Relaxed structures from a DFT study of an O vacancy near the interface of amorphous Al2O3 on amorphous InGaZn4O7

They can include metastable forms and reference structures, such as a clean host or a free molecule. Learned potentials proposed many of the starting structures, and made any amorphous part.

A reaction's end (Al52Ga11H2In11O154Zn44, charge +2), relaxed in r2SCAN:
274
Lattice="11 0 0 0 11 0 0 0 25.5228" pbc="T T T"
O 2.179 0.314 0.023
Al 3.618 1.35 0.036
Zn 3.569 4.384 0.032
Zn 0.548 1.317 0.192
O 5.522 3.896 0.162
O 8.551 7.744 0.192
Al 10.677 4.574 0.347
Zn 2.281 6.936 0.328
Zn 10.519 7.894 0.397
Zn 5.091 8.643 0.387
Ga 6.649 0.502 0.503
In 7.539 5.816 0.63
O 7 9.73 0.602
O 3.207 8.824 0.78
Zn 8.618 2.333 1.394
O 2.996 5.59 1.438
O 6.026 7.194 1.448
O 3.955 1.894 1.693
O 10.415 1.571 1.84
O 6.878 1.383 2.115
O 7.749 4.011 2.054
O 10.838 4.478 2.148
O 0.864 7.603 2.073
In 7.745 8.459 2.14
In 5.695 3.191 2.251
Zn 4.463 6.511 2.366
Zn 1.351 5.71 2.553
O 8.743 6.645 2.636
Zn 2.348 8.886 2.594
Zn 10.681 10.912 2.786
Ga 3.062 0.957 3.019
O 9.533 9.377 3.012
O 1.668 10.694 3.014
Zn 0.336 2.785 3.165
O 4.866 4.856 3.318
Zn 10.464 7.66 3.466
In 8.955 4.816 3.618
O 3.8 7.911 3.594
O 6.973 9.589 3.702
Zn 6.354 0.585 3.811
O 2.159 2.418 3.818
O 4.417 10.965 3.777
O 5.431 2.46 4.418
O 1.947 5.475 4.438
Zn 5.223 9.005 4.412
In 3.425 3.853 4.639
O 10.212 3.396 4.724
Ga 8.677 10.011 4.663
O 10.319 0.166 4.829
Zn 5.728 5.76 4.805
O 0.984 8.436 4.772
Zn 2.636 7.3 5.047
Zn 1.151 10.409 5.041
O 9.937 6.36 5.106
O 7.55 4.991 5.237
O 7.695 0.459 5.378
O 6.339 7.41 5.494
Zn 4.377 0.665 5.622
In 0.377 4.879 5.748
Zn 9.45 1.595 5.919
Ga 8.104 6.87 5.874
O 8.918 8.667 5.955
O 2.512 0.308 6.118
In 6.457 3.255 6.15
O 4.661 4.643 6.095
O 5.026 9.819 6.206
In 10.861 8.086 6.501
O 1.804 3.628 6.684
O 3.323 7.721 6.793
Zn 1.547 1.688 6.934
Zn 6.65 10.809 6.898
O 5.456 1.507 7.086
O 8.234 2.53 7.156
Zn 5.4 8.163 7.182
Zn 2.989 9.658 7.286
O 0.607 6.289 7.404
H 8.239 6.734 7.5
O 10.763 1.461 7.582
H 8.699 4.426 7.646
O 0.96 9.443 7.552
Zn 4.676 5.133 7.959
O 6.303 4.122 8.248
Zn 2.4 6.905 8.233
O 6.714 9.626 8.419
Ga 2.013 3.842 8.531
O 9 4.681 8.54
O 5.533 6.807 8.537
Zn 4.245 1.229 8.56
Zn 9.889 2.803 8.629
Zn 0.19 10.826 8.597
Zn 6.989 2.38 8.743
Zn 7.248 5.75 8.838
O 2.577 2.131 8.894
O 3.861 10.35 8.925
Zn 10.539 5.774 8.975
O 3.115 5.16 9.121
O 0.426 3.996 9.464
In 8.174 8.844 9.618
O 9.594 10.319 9.667
O 2.457 7.697 9.94
O 5.747 1.423 9.95
O 8.611 2.231 10.101
Zn 5.626 10.325 10.052
O 1.195 0.007 10.28
O 10.47 7.119 10.304
O 7.557 7.039 10.359
Zn 5.399 7.305 10.365
In 2.857 9.638 10.675
Ga 8.64 0.514 10.813
In 2.159 1.729 10.992
Ga 1.119 7.288 11.106
Zn 3.451 5.142 11.208
O 7.333 10.27 11.174
O 4.816 8.908 11.256
Ga 5.362 2.48 11.403
Ga 8.32 3.539 11.425
O 6.556 3.928 11.365
Zn 0.413 4.382 11.438
Zn 10.835 10.077 11.439
O 3.684 3.219 11.491
O 9.528 4.87 11.694
Zn 8.984 6.913 11.74
O 3.528 0.344 11.793
O 4.919 6.186 11.931
O 1.201 8.857 12.048
O 1.684 5.758 12.056
O 9.771 0.478 12.226
O 0.719 2.651 12.194
O 9.388 8.678 12.557
Zn 6.395 5.338 12.813
O 8.401 2.547 12.998
Zn 4.728 7.893 12.995
Zn 7.761 9.627 13.029
O 5.638 1.595 13.108
Ga 10.201 2.006 13.231
Al 4.127 0.51 13.416
O 8.007 6.24 13.552
Zn 10.982 8.6 13.673
Zn 9.662 5.296 13.777
O 2.99 7.524 13.851
Al 1.98 6.061 14.021
Zn 4.295 3.269 14.109
O 6.382 8.354 14.067
Ga 7.021 2.371 14.208
Zn 1.608 2.651 14.175
O 2.705 4.412 14.209
O 0.165 6.671 14.15
O 3.223 1.642 14.303
O 6.165 4.072 14.333
O 4.228 9.953 14.321
O 10.458 3.706 14.364
O 0.24 1.225 14.455
O 7.2 10.69 14.576
O 1.219 9.6 14.835
Al 2.842 8.893 14.945
Al 7.581 7.315 14.953
Al 5.794 9.773 15.256
Al 0.357 10.964 15.591
O 7.776 1.883 15.808
O 9.1 7.793 15.788
O 1.728 5.985 15.912
O 9.688 10.395 15.942
Al 8.111 0.173 16.001
O 4.299 5.697 15.99
Al 0.104 6.734 16.003
Al 10.733 3.762 16.1
Al 2.902 4.463 16.139
Al 5.864 4.787 16.076
O 1.467 3.237 16.237
O 4.593 3.248 16.162
O 6.774 6.39 16.179
O 5.33 0.155 16.544
O 10.067 5.401 16.537
O 3.176 8.388 16.587
O 6.437 8.914 16.677
O 7.373 4.165 16.985
Al 9.715 8.946 16.978
O 0.872 0.517 17.094
Al 4.828 1.781 17.118
O 0.32 8.181 17.062
O 9.826 2.867 17.244
Al 3.535 6.493 17.432
Al 1.599 1.984 17.533
Al 7.938 2.537 17.558
Al 8.56 5.338 17.553
O 7.729 0.023 17.742
Al 6.428 7.455 17.779
Al 1.91 8.635 17.84
O 3.27 1.523 17.927
O 3.025 4.74 17.911
Al 6.08 10.248 17.987
O 6.153 2.335 18.214
O 5.054 6.509 18.417
O 7.803 6.606 18.53
O 2.433 7.19 18.633
O 9.46 9.422 18.667
O 2.221 10.025 18.835
O 1.082 2.941 18.915
O 5.936 8.802 19.046
O 8.774 1.906 19.113
Al 10.194 3.065 19.114
O 9.175 4.574 19.101
O 5.086 0.133 19.323
Al 8.937 0.141 19.256
Al 3.323 0.337 19.25
Al 2.495 4.185 19.477
Al 5.734 3.1 19.732
O 3.931 3.112 20.089
O 6.463 4.692 20.058
O 1.128 5.288 20.074
Al 5.194 5.927 20.087
O 0.72 8.402 20.129
Al 9.992 8.503 20.067
Al 8.181 5.621 20.158
O 10.666 0.245 20.259
Al 2.016 6.955 20.339
Al 1.179 10.136 20.418
O 9.313 6.999 20.469
O 3.566 5.583 20.633
Al 5.022 8.647 20.567
O 7.742 10.791 20.561
O 2.437 0.426 20.786
Al 6.096 0.348 20.872
O 10.531 3.02 20.948
O 3.293 8.341 20.979
O 5.886 2.07 21.155
O 5.851 7.165 21.183
Al 0.57 4.351 21.429
Al 10.737 1.418 21.674
O 9.521 9.185 21.655
O 5.286 9.982 21.663
Al 4.224 2.635 21.845
O 2.192 3.748 22.05
O 8.375 5.54 22.032
O 1.823 6.636 22.144
Al 9.019 7.291 22.199
Al 8.391 10.472 22.235
O 0.951 10.057 22.354
O 9.225 1.116 22.522
Al 3.283 5.339 22.51
Al 2.344 0.314 22.579
O 3.95 1.147 22.777
O 4.707 4.087 22.807
Al 2.959 8.076 22.751
O 1.056 1.605 22.948
O 6.826 0.319 23
O 10.793 4.796 22.976
O 7.625 7.937 23.013
Al 5.963 7.227 23.082
O 4.201 6.838 23.161
Al 8.959 4.566 23.34
O 10.424 7.487 23.293
O 7.549 3.375 23.395
Al 10.609 9.311 23.371
Al 5.061 10.567 23.391
Al 7.893 1.656 23.546
O 3.25 9.848 23.5
Al 0.81 6.349 23.659
Al 1.633 3.258 23.778
O 8.955 9.942 23.907
Al 6.035 4.214 23.983
O 2.279 5.093 24.095
O 5.755 8.871 24.108
O 6.52 5.881 24.202
O 1.922 7.868 24.228
Al 7.693 8.884 24.565
O 3.017 2.734 24.753
Al 2.117 9.569 25.019
O 5.048 0.413 25.093
O 0.392 3.152 25.122
O 9.067 4.727 25.129
O 0.291 9.551 25.089
O 8.021 1.476 25.276
O 0.345 6.136 25.434

A reaction's end (Al52Ga11H2In11O154Zn44, charge +2), relaxed in r2SCAN:
274
Lattice="11 0 0 0 11 0 0 0 25.5228" pbc="T T T"
O 2.167 0.299 0.019
Al 3.611 1.327 0.049
Zn 3.574 4.392 0.035
Zn 0.544 1.316 0.18
O 5.574 3.96 0.154
Al 10.63 4.578 0.327
Zn 2.254 6.915 0.32
O 8.515 7.635 0.276
Zn 10.507 7.887 0.39
Zn 5.05 8.605 0.357
Ga 6.647 0.477 0.507
In 7.337 5.693 0.508
O 6.993 9.7 0.585
O 3.18 8.802 0.783
Zn 8.621 2.303 1.388
O 2.965 5.577 1.439
O 5.988 7.147 1.415
O 3.984 1.844 1.707
O 10.425 1.565 1.839
O 7.761 4.04 2.013
O 6.904 1.362 2.117
O 10.766 4.508 2.145
O 0.833 7.576 2.082
In 7.711 8.454 2.129
In 5.704 3.159 2.284
Zn 4.432 6.49 2.386
Zn 1.339 5.694 2.586
Zn 2.338 8.869 2.61
Zn 10.726 10.903 2.805
O 9.539 9.384 2.962
Ga 3.082 0.92 3.053
O 1.687 10.666 3.055
Zn 0.358 2.75 3.161
O 8.493 6.816 3.233
O 4.825 4.817 3.3
Zn 10.534 7.733 3.537
In 9.011 4.712 3.585
O 3.782 7.893 3.603
O 6.969 9.589 3.697
O 2.175 2.401 3.797
O 4.439 10.958 3.837
Zn 6.373 0.601 3.863
O 5.546 2.463 4.401
Zn 5.231 8.965 4.435
O 1.944 5.439 4.455
Ga 8.69 10.001 4.639
O 10.245 3.322 4.712
In 3.403 3.824 4.666
O 10.321 0.127 4.83
Zn 5.706 5.686 4.802
O 0.988 8.4 4.816
O 7.568 4.97 5.146
O 10.071 6.272 5.101
Ga 8.114 6.93 5.123
Zn 2.643 7.264 5.073
Zn 1.114 10.358 5.187
O 7.718 0.397 5.427
O 6.309 7.363 5.44
Zn 4.387 0.555 5.7
In 0.387 4.799 5.803
O 8.907 8.538 5.831
Zn 9.479 1.556 5.941
O 4.663 4.607 6.085
O 2.523 0.28 6.176
In 6.496 3.24 6.174
O 5.055 9.718 6.25
In 10.831 7.971 6.535
O 1.855 3.601 6.695
O 3.281 7.668 6.84
Zn 6.681 10.716 6.948
Zn 1.575 1.651 7.039
O 5.498 1.424 7.075
O 8.258 2.518 7.144
Zn 5.461 8.078 7.222
Zn 2.963 9.594 7.345
O 0.852 9.508 7.432
O 0.478 6.197 7.526
H 8.498 6.221 7.475
H 8.176 6.901 7.526
O 10.758 1.512 7.601
Zn 4.652 5.102 7.945
O 6.189 3.962 8.249
Zn 2.316 6.836 8.255
Zn 9.739 2.907 8.533
O 6.789 9.521 8.464
Zn 4.278 1.214 8.569
Ga 2.006 3.838 8.557
O 5.607 6.705 8.558
Zn 0.133 10.844 8.615
Zn 7.018 2.27 8.729
O 2.62 2.136 8.9
O 3.878 10.328 8.921
O 3.111 5.165 9.13
Zn 7.091 5.434 9.2
Zn 10.389 5.681 9.157
O 8.825 4.569 9.302
O 0.438 3.974 9.49
O 9.612 10.309 9.746
In 8.239 8.795 9.766
O 2.371 7.751 9.894
O 5.747 1.384 9.961
O 8.589 2.121 10.07
Zn 5.651 10.293 10.065
O 1.214 0.031 10.26
O 10.402 7.228 10.281
Zn 5.424 7.315 10.368
O 7.508 7.026 10.486
In 2.859 9.646 10.684
Ga 8.627 0.504 10.891
In 2.198 1.744 10.999
Ga 8.469 3.714 11.127
Ga 1.062 7.334 11.09
O 6.634 4.015 11.247
Zn 3.451 5.163 11.22
O 7.329 10.238 11.222
O 4.796 8.893 11.252
Ga 5.451 2.546 11.358
O 3.746 3.243 11.496
Zn 0.484 4.39 11.48
Zn 10.88 10.153 11.479
O 3.539 0.343 11.788
O 9.66 4.952 11.847
Zn 8.995 6.901 11.818
O 4.927 6.182 11.937
O 1.7 5.824 12.047
O 1.2 8.882 12.063
O 0.754 2.649 12.207
O 9.754 0.467 12.309
O 9.386 8.665 12.608
O 8.432 2.673 12.845
Zn 6.451 5.349 12.769
Zn 4.734 7.878 12.998
O 5.692 1.638 13.056
Zn 7.766 9.603 13.067
Ga 10.181 2.062 13.223
Al 4.181 0.545 13.389
O 8.002 6.242 13.605
Zn 10.986 8.603 13.693
Zn 9.661 5.299 13.841
O 3.001 7.551 13.864
Zn 4.307 3.312 14.037
Al 1.998 6.093 14.04
Ga 7.104 2.448 14.107
O 6.356 8.342 14.088
Zn 1.618 2.639 14.182
O 2.693 4.431 14.208
O 0.195 6.681 14.206
O 3.263 1.676 14.267
O 6.168 4.096 14.3
O 4.235 9.989 14.306
O 10.455 3.702 14.4
O 0.227 1.255 14.451
O 7.186 10.674 14.578
O 1.222 9.628 14.832
Al 2.849 8.939 14.933
Al 7.564 7.322 14.978
Al 5.78 9.774 15.255
Al 0.348 10.987 15.576
O 7.798 1.908 15.738
O 9.065 7.805 15.821
O 9.685 10.408 15.932
Al 8.113 0.197 15.964
O 4.316 5.702 15.983
O 1.789 6.017 15.964
Al 0.148 6.726 16.046
O 4.581 3.259 16.135
Al 10.736 3.752 16.12
Al 2.939 4.442 16.133
Al 5.871 4.785 16.052
O 1.475 3.243 16.244
O 6.786 6.382 16.211
O 5.315 0.16 16.538
O 10.086 5.404 16.565
O 3.179 8.429 16.578
O 6.413 8.916 16.682
O 7.377 4.153 16.965
Al 9.709 8.964 16.971
O 0.87 0.515 17.089
Al 4.813 1.789 17.084
O 0.316 8.202 17.065
O 9.826 2.844 17.251
Al 3.494 6.499 17.394
Al 1.588 1.984 17.532
Al 7.93 2.522 17.531
Al 8.536 5.355 17.535
O 7.722 0.06 17.713
Al 6.407 7.463 17.784
Al 1.912 8.662 17.822
O 3.263 1.528 17.916
O 3.04 4.733 17.91
Al 6.074 10.26 17.97
O 6.135 2.336 18.191
O 5.009 6.551 18.414
O 7.768 6.597 18.547
O 2.4 7.198 18.613
O 9.44 9.435 18.664
O 2.212 10.034 18.844
O 1.068 2.937 18.919
O 8.748 1.913 19.121
Al 10.171 3.064 19.112
O 9.161 4.576 19.087
O 5.949 8.823 19.051
Al 8.921 0.15 19.248
Al 3.312 0.353 19.247
O 5.071 0.132 19.319
Al 2.481 4.181 19.461
Al 5.712 3.09 19.713
O 6.429 4.686 20.047
O 3.904 3.093 20.076
O 1.111 5.281 20.067
Al 8.163 5.62 20.138
Al 5.168 5.928 20.06
O 0.7 8.406 20.14
Al 9.973 8.512 20.062
O 10.656 0.241 20.264
Al 1.99 6.956 20.32
Al 1.171 10.136 20.415
O 9.3 7.002 20.46
Al 5.001 8.651 20.544
O 3.546 5.574 20.623
O 7.735 10.791 20.563
O 2.428 0.431 20.794
Al 6.083 0.337 20.854
O 10.509 3.01 20.956
O 3.273 8.34 20.968
O 5.86 2.056 21.143
O 5.829 7.167 21.163
Al 0.557 4.339 21.421
Al 10.728 1.407 21.68
O 9.504 9.175 21.664
O 5.275 9.975 21.659
Al 4.19 2.607 21.819
O 8.368 5.522 22.005
O 2.171 3.736 22.052
O 1.801 6.629 22.132
Al 9.01 7.273 22.188
Al 8.372 10.454 22.243
O 0.938 10.053 22.362
O 9.227 1.084 22.544
Al 3.259 5.331 22.49
Al 2.33 0.304 22.587
Al 2.936 8.069 22.736
O 3.934 1.139 22.792
O 4.664 4.055 22.782
O 6.817 0.303 23.006
O 1.047 1.598 22.968
O 10.78 4.789 22.97
Al 5.934 7.226 23.034
O 7.619 7.892 23.03
O 4.175 6.831 23.142
Al 8.95 4.545 23.306
O 10.405 7.475 23.297
O 7.536 3.348 23.363
Al 10.591 9.298 23.366
Al 5.052 10.557 23.386
Al 7.886 1.634 23.544
O 3.239 9.834 23.501
Al 0.794 6.339 23.648
Al 1.635 3.255 23.789
Al 6.009 4.171 23.907
O 8.931 9.898 23.927
O 2.271 5.086 24.093
O 6.469 5.844 24.095
O 5.742 8.846 24.097
O 1.905 7.856 24.222
Al 7.682 8.825 24.58
O 3.018 2.733 24.789
Al 2.099 9.553 25.015
O 5.044 0.394 25.097
O 0.381 3.159 25.132
O 9.024 4.725 25.096
O 0.272 9.533 25.091
O 8.007 1.466 25.273
O 0.322 6.128 25.426

A reaction's end (Al52Ga11H2In11O154Zn44, charge +2), relaxed in r2SCAN:
274
Lattice="11 0 0 0 11 0 0 0 25.5228" pbc="T T T"
O 2.14 0.3 0.003
Al 3.586 1.324 0.033
Zn 3.532 4.383 0.046
O 5.528 3.953 0.142
Zn 0.527 1.338 0.18
Al 10.607 4.591 0.324
Zn 2.271 6.91 0.294
O 8.5 7.621 0.307
Zn 10.505 7.894 0.376
Zn 5.066 8.62 0.384
Ga 6.626 0.473 0.5
In 7.296 5.667 0.485
O 6.973 9.691 0.61
O 3.188 8.803 0.767
Zn 8.575 2.351 1.367
O 2.911 5.578 1.449
O 5.991 7.125 1.47
O 3.918 1.846 1.692
O 10.382 1.633 1.817
O 7.692 4.069 1.977
O 6.839 1.392 2.107
O 10.695 4.55 2.142
O 0.81 7.641 2.073
In 7.715 8.413 2.152
In 5.606 3.152 2.295
Zn 4.394 6.466 2.407
Zn 1.259 5.757 2.581
Zn 2.361 8.904 2.582
Zn 10.731 0.002 2.806
O 9.461 9.531 2.902
Ga 3.009 0.921 3.043
Zn 0.31 2.832 3.146
O 1.632 10.644 3.051
O 4.75 4.788 3.3
O 8.727 6.867 3.417
Zn 10.532 7.962 3.5
In 8.899 4.694 3.611
O 3.686 7.836 3.629
Zn 6.243 0.498 3.736
O 6.904 9.509 3.7
O 4.356 10.832 3.696
O 2.092 2.404 3.767
O 5.165 2.333 4.416
Zn 5.125 8.939 4.378
O 1.778 5.469 4.468
Ga 8.64 10.158 4.574
O 10.224 3.411 4.721
In 3.286 3.837 4.677
O 10.283 0.23 4.816
Zn 5.719 5.595 4.819
O 7.348 4.535 4.956
O 0.785 8.296 4.953
Zn 2.522 7.262 5.129
Ga 8.167 7.149 5.245
O 7.577 0.531 5.287
Zn 0.969 10.294 5.341
O 6.366 7.247 5.5
Zn 4.344 0.595 5.566
O 8.888 8.782 5.789
Zn 9.52 1.666 5.94
In 0.277 4.883 5.894
O 9.615 6.18 5.895
O 2.509 0.292 6.102
In 6.417 3.017 6.071
O 4.546 4.646 6.063
O 5.01 9.704 6.165
O 1.8 3.642 6.688
O 3.336 7.678 6.84
In 10.653 7.983 6.789
Zn 6.628 10.697 6.836
Zn 1.611 1.693 6.965
O 5.458 1.338 7.054
O 8.271 2.497 7.186
Zn 5.454 8.064 7.178
Zn 3.021 9.632 7.287
O 0.87 9.569 7.382
O 10.807 1.563 7.575
O 0.651 6.221 7.6
Zn 4.589 5.048 7.92
O 6.091 3.82 8.092
H 9.269 7.729 8.214
Zn 2.396 6.869 8.289
Zn 7.197 5.314 8.441
O 6.725 9.527 8.372
Zn 9.77 2.943 8.544
O 5.761 6.627 8.496
Zn 4.264 1.218 8.572
Ga 1.961 3.862 8.553
Zn 0.231 10.922 8.609
Zn 7.026 2.221 8.715
O 2.616 2.168 8.9
O 3.897 10.33 8.896
Zn 10.429 5.788 9.134
O 3.124 5.136 9.167
O 8.759 4.796 9.281
In 8.375 8.828 9.395
O 0.368 3.989 9.463
O 9.68 10.387 9.681
O 5.766 1.369 9.95
O 2.509 7.728 9.951
Zn 5.723 10.271 10.031
O 8.618 2.205 10.057
H 7.963 6.395 10.166
O 1.267 0.023 10.274
Zn 5.49 7.246 10.314
O 10.565 7.166 10.46
O 7.643 7.204 10.615
In 2.932 9.659 10.676
Ga 8.684 0.528 10.82
In 2.227 1.743 11.011
O 7.425 10.217 11.119
Ga 8.428 3.747 11.15
Zn 3.52 5.121 11.244
Ga 1.23 7.321 11.184
O 4.888 8.857 11.191
O 6.613 3.976 11.298
Ga 5.472 2.495 11.379
O 3.777 3.21 11.534
Zn 0.476 4.421 11.464
Zn 10.902 10.118 11.472
O 3.601 0.345 11.786
O 9.646 4.953 11.834
O 4.993 6.185 11.912
Zn 9.198 7.038 11.956
O 1.783 5.77 12.092
O 1.305 8.916 12.09
O 9.81 0.518 12.233
O 0.793 2.683 12.201
O 9.505 8.793 12.695
Zn 6.489 5.344 12.788
O 8.46 2.687 12.869
Zn 4.784 7.888 12.96
Zn 7.802 9.659 12.997
O 5.721 1.614 13.085
Ga 10.217 2.069 13.199
Al 4.205 0.536 13.403
O 8.055 6.272 13.595
Zn 0.108 8.648 13.735
Zn 9.669 5.265 13.838
O 3.057 7.537 13.867
Zn 4.335 3.29 14.046
Ga 7.133 2.442 14.118
Al 2.043 6.075 14.054
O 6.412 8.358 14.059
Zn 1.642 2.643 14.181
O 2.734 4.414 14.236
O 0.231 6.69 14.187
O 3.278 1.657 14.282
O 6.197 4.095 14.311
O 4.284 9.973 14.299
O 0.253 1.242 14.43
O 10.502 3.702 14.402
O 7.239 10.683 14.565
Al 2.918 8.922 14.945
O 1.311 9.656 14.884
Al 7.6 7.34 14.977
Al 5.838 9.775 15.231
Al 0.386 0.005 15.589
O 7.821 1.907 15.752
O 9.1 7.795 15.837
O 9.725 10.407 15.934
Al 8.155 0.199 15.962
O 4.336 5.697 15.992
O 1.804 6.016 15.963
Al 0.157 6.731 16.029
O 4.604 3.253 16.14
Al 10.764 3.757 16.126
Al 2.967 4.432 16.143
Al 5.892 4.787 16.053
O 6.806 6.386 16.194
O 1.497 3.242 16.255
O 5.343 0.156 16.526
O 10.106 5.404 16.56
O 3.227 8.405 16.592
O 6.444 8.911 16.666
O 7.39 4.159 16.973
Al 9.739 8.966 16.975
O 0.86 0.543 17.113
Al 4.833 1.78 17.081
O 0.345 8.203 17.056
O 9.841 2.857 17.253
Al 3.511 6.499 17.396
Al 1.607 1.997 17.547
Al 7.944 2.527 17.532
Al 8.559 5.356 17.534
O 7.745 0.047 17.709
Al 6.423 7.458 17.772
Al 1.936 8.653 17.81
O 3.28 1.52 17.912
O 3.056 4.732 17.918
Al 6.094 10.253 17.955
O 6.151 2.327 18.193
O 5.025 6.55 18.414
O 7.781 6.594 18.541
O 2.41 7.194 18.614
O 9.457 9.43 18.667
O 2.214 10.028 18.833
O 1.081 2.943 18.935
O 5.962 8.819 19.039
O 8.759 1.91 19.115
Al 10.18 3.064 19.11
O 9.173 4.578 19.09
Al 8.931 0.147 19.245
Al 3.319 0.342 19.238
O 5.079 0.12 19.308
Al 2.489 4.191 19.471
Al 5.717 3.086 19.709
O 6.433 4.683 20.044
O 3.91 3.09 20.074
O 1.107 5.291 20.061
Al 8.164 5.618 20.133
Al 5.171 5.924 20.058
O 0.7 8.405 20.146
Al 9.973 8.508 20.07
O 10.656 0.241 20.265
Al 1.984 6.961 20.315
Al 1.171 10.136 20.406
O 9.297 7.001 20.467
Al 5.006 8.647 20.531
O 3.546 5.571 20.618
O 7.74 10.791 20.562
Al 6.085 0.329 20.841
O 2.433 0.423 20.785
O 10.499 3.011 20.955
O 3.278 8.34 20.96
O 5.864 2.047 21.137
O 5.831 7.166 21.161
Al 0.545 4.346 21.409
Al 10.72 1.408 21.678
O 9.496 9.175 21.67
O 5.282 9.968 21.654
Al 4.196 2.597 21.808
O 2.155 3.747 22.041
O 8.355 5.517 22.001
O 1.796 6.633 22.127
Al 9.001 7.265 22.194
Al 8.364 10.454 22.247
O 0.933 10.054 22.357
O 9.221 1.084 22.55
Al 3.25 5.33 22.481
Al 2.324 0.304 22.579
Al 2.932 8.07 22.726
O 3.932 1.134 22.784
O 4.651 4.05 22.766
O 6.81 0.298 23.009
O 1.04 1.602 22.957
O 10.771 4.793 22.961
Al 5.924 7.225 23.033
O 4.168 6.831 23.134
O 7.616 7.874 23.051
Al 8.94 4.536 23.296
O 10.397 7.474 23.297
O 7.517 3.343 23.363
Al 10.582 9.299 23.359
Al 5.044 10.553 23.379
Al 7.873 1.632 23.544
O 3.235 9.833 23.492
Al 0.786 6.34 23.642
Al 1.618 3.262 23.774
Al 5.98 4.16 23.901
O 8.917 9.893 23.933
O 2.262 5.091 24.086
O 6.441 5.834 24.089
O 5.738 8.841 24.106
O 1.901 7.858 24.213
Al 7.671 8.822 24.593
O 3.001 2.731 24.766
Al 2.09 9.553 25.003
O 5.025 0.39 25.093
O 0.372 3.178 25.124
O 9.008 4.725 25.081
O 0.264 9.532 25.075
O 7.985 1.462 25.274
O 0.316 6.136 25.424
